Relaxed structures: amorphous Pb50Ti50 oxide

A learned potential made each cell by melting and quenching, and DFT then relaxed it at 0 K.

A cell of the glass, with its volume free (O60Pb20Ti20), relaxed in r2SCAN+rVV10:
100
Lattice="11.7381 0 0 0 11.7381 0 0 0 11.7381" pbc="T T T"
Ti 6.876 5.714 0.112
O 3.826 8.35 0.232
O 8.239 9.663 0.271
O 1.047 3.099 0.406
Ti 9.433 8.324 0.637
O 6.589 0.872 0.775
Ti 2.633 7.101 0.762
Pb 6.064 8.875 1.002
O 8.515 6.87 1.182
O 3.57 5.656 1.336
Pb 8.781 11.587 1.412
Pb 0.882 10.069 1.848
O 6.506 5.177 1.878
O 1.544 7.898 1.947
O 10.545 9.046 1.917
O 2.759 2.122 2.278
Ti 1.059 3.001 2.334
O 10.899 2.665 2.352
Pb 8.997 3.892 2.67
Pb 5.954 1.001 2.923
Pb 4.605 4.444 2.903
O 1.39 4.569 2.885
O 3.845 11.441 2.962
O 7.278 10.851 3.212
O 10.671 11.561 3.251
O 8.7 1.826 3.532
Pb 0.369 6.637 3.548
Pb 7.253 7.02 3.564
O 4.235 8.486 3.672
Ti 2.704 1.106 3.768
Ti 10.583 1.451 3.81
O 0.89 1.811 4.054
Pb 10.007 9.309 4.218
O 9.521 6.931 4.349
Ti 3.803 10.115 4.291
O 5.046 6.031 4.526
O 0.458 8.845 4.54
O 2.085 11.184 4.745
O 3.823 1.913 4.885
O 9.724 4.063 4.856
Ti 7.019 10.379 4.999
O 2.258 6.274 5.118
Ti 3.748 7.289 5.153
O 5.214 10.779 5.224
O 7.212 8.702 5.286
O 7.547 5.613 5.512
Ti 9.643 5.689 5.67
O 10.318 1.383 5.769
O 2.949 9.013 5.751
Ti 1.233 9.959 5.83
Pb 8.166 2.636 5.944
O 11.484 6.074 5.991
O 8.114 11.336 6.174
O 2.377 3.684 6.294
O 5.478 3.791 6.283
Ti 5.934 5.579 6.306
O 11.085 10.403 6.291
Ti 3.924 2.821 6.617
Ti 1.314 5.286 6.556
Pb 0.868 1.8 6.714
Ti 9.836 11.598 6.727
O 4.627 7.02 6.765
O 0.008 3.838 7.346
O 3.532 1.145 7.416
O 9.301 5.449 7.521
O 1.665 10.511 7.563
Pb 4.005 10.421 7.653
O 1.956 6.071 7.971
O 9.02 2.815 8.114
O 6.393 5.676 8.133
Ti 10.349 4.149 8.44
O 10.048 0.104 8.475
O 4.05 3.268 8.542
Pb 4.136 6.649 9.041
Pb 8.134 6.88 9.092
Pb 6.321 3.57 9.237
Ti 3.362 1.574 9.261
O 3.477 8.806 9.284
Pb 0.545 7.368 9.383
O 1.554 1.804 9.46
O 11.036 5.551 9.49
O 6.562 0.672 9.641
Pb 0.235 10.647 9.568
O 3.675 11.521 9.758
Pb 8.877 1.365 9.918
O 10.663 3.089 10.139
O 8.293 5.171 10.673
Ti 0.297 2.114 10.821
Ti 3.445 9.802 10.797
O 4.341 1.978 10.851
Ti 5.525 0.507 11.03
O 5.575 4.662 11.035
O 1.8 6.464 11.015
O 10.425 7.713 11.002
O 6.394 7.281 11.091
O 11.342 0.546 11.232
Pb 3.249 4.194 11.243
O 1.722 10.024 11.317
O 5.117 10.468 11.511
Pb 10.457 5.369 11.604

A cell of the glass, with its volume free (O60Pb20Ti20), relaxed in r2SCAN+rVV10:
100
Lattice="11.6368 0 0 0 11.6368 0 0 0 11.6368" pbc="T T T"
Ti 5.733 2.58 0.002
O 2.566 6.735 0.241
O 1.323 9.981 0.586
Ti 8.751 2.409 0.681
Pb 3.028 4.411 0.66
Pb 10.194 6.119 0.726
O 9.328 8.509 0.955
O 7.142 1.502 1.121
Ti 11.111 9.395 1.173
Ti 2.956 10.13 1.292
O 4.798 2.662 1.508
O 9.511 3.858 1.517
O 5.653 10.669 1.479
O 0.197 7.67 1.592
O 3.803 8.387 1.582
O 9.734 1.155 1.674
Ti 5.101 0.715 1.839
O 3.273 0.229 1.871
Ti 2.046 7.453 1.892
Pb 8.269 11.108 2.047
Pb 6.876 6.51 2.526
O 9.136 6.207 2.632
O 10.723 10.337 2.559
O 1.994 9.216 2.938
O 2.379 6.206 3.085
O 7.173 4.393 3.234
Ti 8.916 4.384 3.268
O 5.429 0.86 3.609
Pb 11.009 1.001 3.724
O 9.791 2.906 4.171
Pb 3.085 1.032 4.378
Pb 6.344 9.396 4.394
O 8.058 0.411 4.617
Pb 4.045 5.911 4.576
O 7.09 7.319 4.606
Ti 1.855 9.015 4.737
Pb 9.6 7.611 4.85
O 9.397 5.222 4.979
O 3.637 8.355 4.999
O 3.124 3.303 5.12
Ti 6.467 1.206 5.22
O 0.589 7.795 5.342
O 1.797 10.652 5.376
O 6.586 2.889 5.598
O 0.376 2.558 5.707
Ti 10.421 3.784 5.748
O 10.475 0.047 5.861
O 8.279 9.582 5.863
O 4.642 0.889 6.054
O 0.213 5.047 6.124
Ti 1.713 3.791 6.175
Ti 8.723 11.269 6.247
O 2.659 5.622 6.338
O 5.507 9.837 6.449
Pb 7.649 5.108 6.567
Ti 1.207 6.681 6.774
Ti 4.016 8.683 6.814
O 7.026 0.434 6.936
Pb 0.733 0.445 7.024
Pb 4.732 3.06 7.036
O 9.402 3.563 7.146
O 9.013 7.011 7.096
O 4.964 7.224 7.161
O 2.268 8.182 7.308
Ti 5.078 11.359 7.681
O 2.08 3.196 7.844
Pb 7.245 8.454 7.794
O 3.585 10.358 7.962
O 9.057 11.086 8.222
O 4.801 1.365 8.539
O 0.804 6.213 8.482
O 11.21 8.893 8.605
Pb 4.061 5.816 8.73
O 6.501 5.578 9.01
Pb 10.166 6.89 8.97
Pb 7.676 0.941 9.223
Pb 0.313 3.961 9.209
O 6.03 10.734 9.242
O 11.601 11.614 9.2
Ti 10.347 10.262 9.348
Pb 2.034 9.283 9.432
O 3.844 7.815 9.724
O 8.83 8.772 9.697
Pb 3.124 1.62 10.039
O 4.51 3.412 10.549
Ti 6.74 5.436 10.744
O 9.563 1.965 10.765
O 1.622 3.462 10.854
Ti 5.731 10.502 11.134
O 5.181 0.792 11.285
O 7.25 3.724 11.345
O 8.009 6.619 11.275
O 6.096 8.56 11.303
Ti 8.045 8.669 11.295
O 3.849 9.944 11.253
O 10.506 10.403 11.253
Pb 11.47 0.871 11.438
O 7.638 10.549 11.381
O 5.165 6.027 11.537
Ti 4.301 7.71 11.473

A cell of the glass, with its volume free (O60Pb20Ti20), relaxed in r2SCAN+rVV10:
100
Lattice="11.641 0 0 0 11.641 0 0 0 11.641" pbc="T T T"
O 10.105 6.455 0.045
O 7.003 5.751 0.072
Pb 11.468 1.614 0.225
Pb 6.448 9.973 0.246
O 1.309 3.295 0.337
O 3.448 4.798 0.329
O 11.177 9.243 0.26
O 6.311 0.669 0.407
Pb 9.007 4.473 0.918
Pb 1.308 5.512 0.929
O 3.489 1.768 1.066
O 5.349 7.77 1.141
Ti 9.62 7.938 1.142
O 2.3 8.906 1.214
Ti 5.045 1.005 1.617
O 0.778 11.407 1.59
O 9.921 2.108 1.652
Ti 0.679 9.404 1.66
O 5.688 4.884 1.978
Ti 6.496 6.613 1.994
O 8.361 6.988 2.033
O 11.327 7.759 2.351
O 10.909 4.912 2.518
O 9.405 9.551 2.501
Pb 8.61 0.136 2.634
O 4.852 11.038 2.586
Pb 4.022 8.715 2.789
O 5.791 1.824 3.021
Ti 0.653 0.262 3.36
O 0.861 2.153 3.396
O 0.539 9.844 3.601
Ti 11.367 6.198 3.67
O 6.064 7.04 3.676
Pb 10.355 2.878 3.785
Ti 10.453 9.095 3.906
O 10.573 0.329 3.961
Pb 5.43 3.799 4.049
O 1.557 6.253 3.953
Ti 5.448 0.007 4.378
O 3.025 3.65 4.518
O 10.11 7.349 4.476
O 7.255 11.504 4.593
O 2.012 0.375 4.697
Ti 1.917 2.17 5.093
O 11.046 5.109 5.238
Ti 2.544 5.329 5.21
O 4.825 10.271 5.312
O 4.862 1.41 5.476
O 9.81 9.714 5.481
O 4.035 6.17 5.572
Pb 5.995 7.321 5.844
O 0.287 2.529 5.906
O 7.219 5.472 6.464
Pb 11.392 11.259 6.453
Pb 7.835 10.62 6.623
Ti 11.383 4.181 6.725
O 1.703 4.765 6.735
Pb 9.752 7.571 6.7
Pb 3.024 9.42 6.674
O 0.268 8.269 6.758
O 2.627 1.88 6.927
O 9.454 0.388 7.211
Ti 4.451 0.959 7.223
O 9.63 3.604 7.204
Ti 8.172 4.671 7.733
O 6.006 0.019 7.79
O 3.517 11.17 8.045
Pb 4.775 4.492 8.079
O 11.339 5.716 8.06
O 4.684 8.622 8.247
O 4.79 2.216 8.448
O 2.314 6.658 8.41
Ti 0.684 7.787 8.413
O 0.439 3.318 8.51
O 0.508 0.706 8.617
Ti 1.769 1.992 8.58
O 7.008 3.769 8.691
Pb 10.021 1.867 8.806
Ti 1.512 5.019 8.797
O 8.786 5.955 8.92
Ti 5.25 10.243 8.91
O 1.648 9.17 9.013
O 10.664 7.913 9.285
O 2.787 3.881 9.399
O 6.896 9.951 9.624
Pb 6.562 1.753 9.808
O 5.049 5.814 9.969
Ti 10.453 5.762 9.973
Pb 7.13 7.175 9.975
Pb 3.554 7.635 10.128
Pb 9.984 9.835 10.123
O 2.571 1.523 10.192
O 0.744 5.771 10.334
O 10.054 4.109 10.502
Pb 2.195 10.868 10.547
O 4.423 10.334 10.564
O 5.213 3.148 11.09
Ti 3.031 2.957 11.387
O 8.59 8.707 11.465
Ti 5.278 4.845 11.625

A cell of the glass, with its volume free (O60Pb20Ti20), relaxed in r2SCAN+rVV10:
100
Lattice="11.4839 0 0 0 11.4839 0 0 0 11.4839" pbc="T T T"
Ti 11.036 2.197 0.041
O 0.691 0.831 0.191
O 6.948 0.2 0.284
O 5.301 2.194 0.276
O 7.48 6.357 0.36
Ti 0.207 5.933 0.494
O 4.085 7.948 0.511
Pb 3.253 3.476 0.56
O 11.368 7.697 0.708
Ti 2.266 8.002 0.729
O 1.642 9.904 0.846
Ti 7.753 10.2 0.839
Pb 7.398 3.869 0.887
O 1.944 6.056 0.921
O 4.987 5.408 1.135
Ti 6.023 7.046 1.054
O 9.628 10.853 1.149
O 4.433 10.985 1.235
Ti 2.604 0.075 1.268
O 6.576 8.843 1.289
O 10.286 2.31 1.714
O 2.659 1.782 2.137
O 10.903 5.291 2.073
Ti 9.13 0.539 2.582
O 8.014 2.079 2.558
O 2.287 8.062 2.62
Pb 5.79 1.156 2.72
O 3.299 4.208 2.817
O 7.693 10.889 2.798
Ti 10.423 3.717 2.912
O 8.587 4.604 2.866
O 6.326 6.669 2.861
Pb 4.607 9.155 2.892
Ti 4.983 5.188 3.001
Pb 8.685 6.851 3.109
O 2.697 10.858 3.091
O 6.097 3.8 3.251
O 0.65 3.379 3.513
Pb 0.886 9.632 3.451
Pb 1.88 5.942 3.571
Ti 2.347 2.769 3.825
O 10.165 0.31 3.996
Ti 7.787 3.293 4.182
O 4.113 6.199 4.317
O 5.038 10.865 4.467
O 9.649 3.27 4.639
O 1.905 1.247 4.8
O 7.13 1.62 4.829
O 4.313 1.927 4.899
Ti 3.353 11.408 4.887
O 2.33 9.792 5.324
O 2.472 4.029 5.376
O 8.847 6.559 5.366
Pb 7.28 10.84 5.55
O 6.956 3.916 5.743
Pb 10.775 1.511 5.788
Ti 5.742 2.321 5.985
Pb 10.609 5.535 6.471
Pb 3.73 5.595 6.52
Pb 10.269 9.411 6.623
Pb 7.202 6.039 6.73
O 3.498 11.435 6.806
O 9.265 0.287 6.888
Pb 2.568 2.412 6.948
O 6.064 0.829 7.011
O 4.707 3.38 7.217
Ti 2.287 9.79 7.207
O 2.418 7.962 7.533
O 6.026 9.736 7.528
O 0.654 10.288 7.646
O 11.121 7.441 7.807
O 8.921 5.232 8.008
O 8.696 9.197 8.097
O 1.821 5.446 8.201
Ti 4.969 11.105 8.167
O 11.071 3.637 8.33
Ti 1.161 7.123 8.718
O 7.7 2.797 8.78
O 3.326 10.192 8.811
Pb 8.36 0.58 8.921
Ti 9.268 3.685 9.141
Ti 7.183 9.19 9.062
O 6.83 7.456 9.213
O 5.027 1.175 9.297
O 2.251 3.007 9.424
Pb 5.529 3.348 9.363
Ti 0.929 4.236 9.38
Pb 1.685 0.667 9.51
Pb 4.171 8.203 9.583
O 5.671 10.311 9.9
O 9.993 1.903 10.048
O 0.217 5.944 10.063
Pb 8.956 6.882 10.081
O 1.879 8.009 10.256
O 9.169 4.469 10.7
O 8.27 9.418 10.71
Ti 5.143 0.462 11.12
O 3.199 0.676 11.069
Pb 11.072 9.811 11.153
O 0.474 3.762 11.295

A cell of the glass, with its volume free (O60Pb20Ti20), relaxed in r2SCAN+rVV10:
100
Lattice="11.5813 0 0 0 11.5813 0 0 0 11.5813" pbc="T T T"
Pb 3.905 4.249 0.113
O 9.778 4.789 0.134
O 8.362 11.225 0.098
Ti 0.876 1.495 0.164
O 5.682 9.972 0.188
Ti 4.616 8.233 0.39
O 5.06 2.141 0.544
O 3.243 6.848 0.48
Pb 8.862 1.739 0.691
Pb 7.116 5.816 0.993
O 0.456 2.944 1.112
O 2.418 0.909 1.22
O 3.208 9.331 1.175
O 11.568 11.549 1.218
O 0.664 8.964 1.442
Ti 1.717 10.526 1.363
O 0.603 6.277 1.547
Ti 1.932 7.538 1.611
O 5.734 7.623 1.607
Pb 7.37 9.54 1.698
O 5.399 4.447 1.884
Ti 5.329 2.545 2.27
Pb 10.368 7.482 2.302
O 7.162 2.136 2.359
O 3.328 3.07 2.694
O 8.183 6.368 2.911
Ti 2.666 1.417 3.085
O 2.048 10.898 3.148
O 4.526 0.824 3.168
Pb 10.856 3.271 3.203
O 2.423 7.404 3.337
O 0.871 1.688 3.643
O 9.485 1.355 3.673
Pb 3.954 5.16 3.826
Pb 11.088 11.063 3.79
Ti 7.774 1.795 4.102
Pb 3.653 9.5 4.083
O 5.681 2.781 4.311
O 11.217 7.425 4.296
Ti 7.428 6.686 4.521
O 6.695 8.339 4.54
O 6.858 0.362 4.69
O 6.231 5.363 4.943
Ti 4.883 1.062 5.13
O 2.963 1.541 5.144
Ti 1.322 7.418 5.114
O 11.516 3.276 5.397
O 8 3.043 5.494
O 1.964 9.005 5.459
O 9.802 9.491 5.49
O 2.454 5.999 5.648
Ti 1.074 1.825 5.682
O 8.782 6.606 5.729
O 0.125 0.3 5.843
Ti 6.104 3.701 5.894
Pb 7.197 9.92 5.964
O 4.709 10.976 5.963
Ti 10.056 7.854 6.233
O 4.345 4.226 6.32
O 5.517 1.921 6.634
Pb 9.861 4.005 6.701
O 0.168 7.131 6.705
Ti 3.478 5.641 7.163
Pb 10.237 11.038 7.346
O 1.202 2.367 7.499
O 6.846 3.937 7.74
O 5.553 9.165 7.682
O 10.017 1.896 7.799
O 5.264 6.327 7.908
O 3.009 7.427 7.865
O 9.473 8.25 7.931
Ti 4.461 10.832 7.874
O 2.85 0.107 7.983
Pb 7.379 1.691 8.249
Pb 3.233 2.568 8.446
O 2.571 4.826 8.415
O 0.287 0.149 8.745
Pb 1.017 6.973 8.73
Ti 4.55 8.044 8.659
O 0.754 9.177 8.798
Ti 11.491 1.994 8.913
Ti 6.418 5.277 8.902
O 5.525 0.203 8.955
Ti 1.772 10.561 9.137
O 3.579 9.644 9.214
O 10.776 3.894 9.305
O 8.18 5.713 9.467
Pb 9.63 7.455 10.041
Ti 9.184 4.225 10.143
Pb 7.213 9.953 10.057
O 1.566 2.295 10.22
O 8.116 2.787 10.281
O 5.572 4.611 10.256
O 5.284 7.682 10.307
O 10.798 1.337 10.689
O 1.67 10.947 10.94
Pb 10.574 10.613 11.013
Pb 4.287 0.209 11.19
Pb 0.527 4.743 11.341
O 8.137 8.349 11.438

A cell of the glass, with its volume free (O60Pb20Ti20), relaxed in r2SCAN+rVV10:
100
Lattice="11.4783 0 0 0 11.4783 0 0 0 11.4783" pbc="T T T"
Pb 3.387 5.949 0.091
O 8.293 0.109 0.161
O 10.084 9.32 0.676
Pb 8.305 7.413 0.844
O 3.624 3.746 0.881
Pb 11.184 4.986 0.869
O 5.663 0.211 0.954
O 11.115 1.631 0.979
O 3.088 0.697 1.185
O 1.597 6.772 1.436
O 6.962 3.599 1.609
Ti 7.311 0.225 1.977
O 9.985 6.559 2.08
Pb 2.164 2.571 2.15
O 7.771 10.048 2.449
Ti 4.45 0.156 2.543
O 4.518 9.743 2.496
Ti 10.319 2.063 2.593
Pb 4.993 4.309 2.576
O 8.711 1.271 2.72
Pb 10.328 10.157 2.678
O 10.008 3.782 3.007
Ti 1.863 7.039 3.128
O 4.148 2.275 3.191
O 1.722 8.937 3.231
Pb 6.168 8.327 3.283
O 6.093 0.523 3.378
O 2.479 5.181 3.714
Ti 9.862 6.816 3.88
Pb 7.95 3.642 4.036
O 0.289 6.628 4.041
O 3.654 7.387 3.958
O 9.575 8.578 4.077
Ti 3.272 9.371 4.134
O 3.297 11.323 4.058
O 11.123 1.584 4.198
O 8.207 5.919 4.215
Pb 0.543 4.65 5.128
O 5.197 9.318 5.12
Ti 3.526 5.793 5.244
Pb 4.778 1.957 5.342
O 4.274 4.173 5.608
Pb 8.245 10.097 5.583
Pb 1.487 11.425 5.609
O 7.299 7.782 5.759
O 2.511 9.395 5.793
O 10.049 6.23 5.871
Ti 10.593 1.763 6.005
O 9.242 2.929 6.144
Ti 8.258 6.226 6.198
O 2.077 5.998 6.279
O 4.887 6.624 6.405
Ti 5.609 8.301 6.544
O 9.978 0.204 6.628
Pb 0.607 8.181 6.552
O 2.897 1.318 6.725
O 7.443 4.691 6.669
O 0.458 2.245 7.096
O 9.558 9.239 7.137
O 6.799 9.372 7.661
O 4.281 8.903 7.821
O 0.718 10.526 7.814
Pb 4.58 11.187 7.825
O 7.009 1.885 7.889
Ti 8.43 3.299 7.916
Pb 5.127 4.727 7.922
O 8.24 6.949 8.247
Ti 10.508 10.678 8.236
Ti 1.998 1.951 8.283
O 9.788 4.593 8.444
O 2.871 3.444 8.545
Pb 0.984 4.976 8.598
O 1.486 7.636 8.57
Ti 8.317 8.851 8.56
Ti 3.242 7.988 8.992
O 8.505 10.92 8.966
O 9.192 2.024 9.16
O 7.475 4.258 9.237
O 4.061 6.427 9.306
O 2.832 0.628 9.378
Ti 7.434 0.98 9.389
O 10.222 9.137 9.406
Ti 8.774 5.667 9.508
O 5.839 11.407 9.691
O 0.554 2.469 9.8
O 10.723 0.048 10.128
O 7.897 8.92 10.425
O 3.26 9.086 10.456
Ti 10.558 1.921 10.57
O 1.434 5.587 10.633
O 6.859 2.226 10.692
O 10.052 6.421 10.693
Pb 0.332 7.908 10.734
Ti 9.273 10.32 10.818
Pb 4.513 1.869 10.941
Pb 1.812 10.953 11.047
O 7.645 5.597 11.171
Pb 5.603 9.699 11.173
O 9.464 3.413 11.384
Ti 7.664 3.725 11.423
